Relaxed structures: P42/nmc ZrO2(001) on C2/c MgGeO3(110)

5 cells of ZrO2(001) on 2 of MgGeO3(110), with [110] along [001]; the film is strained by +4.8% and −1.8% in the plane and −0.2% along its normal. The learned potential PET-MAD placed the film on the substrate, for up to three pairs of terminations. DFT then relaxed up to 6 Å on each side of the interface, with the rest of the substrate held and the rest of the film rigid, and the same atoms of each slab alone.

The strained slab of P42/nmc ZrO2(001) alone (70 O and 35 Zr atoms), relaxed in r2SCAN+rVV10:
105
Lattice="5.1453 0 0 -1.7338 12.9211 0 0 0 32" pbc="T T F"
O 0.271 11.36 7.115
O 4.435 0.824 7.246
O -0.569 5.166 7.239
O 2.035 6.324 7.272
O 1.738 3.092 7.371
Zr 2.849 4.645 8.025
O -0.604 8.375 7.979
Zr -0.97 10.232 8.069
Zr 0.375 6.583 8.209
Zr 1.454 12.613 8.18
Zr 0.423 2.081 8.368
O 2.511 11.023 8.957
O 1.667 0.587 9.141
O 4.066 3.234 9.228
O 1.456 5.285 9.574
O 4.053 5.821 9.809
O 1.443 7.898 9.926
O 4.095 0.438 10.023
O -0.33 10.607 9.951
O 1.27 2.806 10.203
Zr -0.081 4.206 10.815
Zr 2.515 1.467 11.026
Zr 2.566 6.525 10.986
Zr 3.216 11.764 10.963
Zr 0.442 9.124 11.129
O 4.059 7.946 11.828
O 1.247 0.008 11.877
O 3.972 2.737 11.949
O 1.893 10.406 11.883
O 1.339 5.261 12.077
O 3.791 0.016 12.545
O 3.923 5.348 12.466
O 1.551 7.871 12.571
O -0.738 10.418 12.574
O 1.498 2.475 12.69
Zr -0.069 1.373 13.526
Zr 2.671 3.957 13.526
Zr 0.266 6.542 13.526
Zr 3.007 9.126 13.526
Zr 0.602 11.71 13.526
O 1.141 0.088 14.585
O 3.881 2.672 14.585
O 1.476 5.256 14.585
O -0.929 7.841 14.585
O 1.812 10.425 14.585
O 3.714 0.088 15.114
O 1.309 2.672 15.114
O 4.049 5.256 15.114
O 1.645 7.84 15.114
O -0.76 10.424 15.114
Zr 2.503 1.373 16.174
Zr 0.098 3.957 16.174
Zr 2.838 6.541 16.174
Zr 0.433 9.126 16.174
Zr 3.174 11.71 16.174
O 1.135 0.081 17.16
O 3.875 2.665 17.16
O 1.47 5.249 17.16
O -0.934 7.833 17.16
O 1.806 10.418 17.16
O 3.707 0.081 17.73
O 1.302 2.665 17.73
O 4.042 5.25 17.73
O 1.637 7.834 17.73
O -0.767 10.418 17.73
Zr -0.069 1.373 18.716
Zr 2.671 3.957 18.716
Zr 0.266 6.542 18.716
Zr 3.007 9.126 18.716
Zr 0.602 11.71 18.716
O 1.461 0.388 19.689
O 4.201 2.973 19.689
O 1.796 5.557 19.689
O -0.609 8.141 19.689
O 2.132 10.725 19.689
O 4.018 0.371 20.425
O 1.613 2.955 20.425
O 4.354 5.54 20.425
O 1.949 8.124 20.425
O -0.456 10.708 20.425
Zr 2.51 1.377 21.404
Zr 0.105 3.961 21.404
Zr 2.845 6.545 21.404
Zr 0.44 9.129 21.404
Zr 3.181 11.713 21.404
O 1.17 0.107 22.293
O 3.91 2.691 22.293
O 1.505 5.275 22.293
O -0.899 7.86 22.293
O 1.841 10.444 22.293
O 3.723 0.096 23.072
O 1.318 2.68 23.072
O 4.059 5.265 23.072
O 1.654 7.849 23.072
O -0.751 10.433 23.072
Zr -0.059 1.395 23.93
Zr 2.682 3.979 23.93
Zr 0.277 6.564 23.93
Zr 3.017 9.148 23.93
Zr 0.612 11.732 23.93
O 1.145 0.101 24.908
O 3.885 2.685 24.908
O 1.48 5.269 24.908
O -0.925 7.854 24.908
O 1.816 10.438 24.908
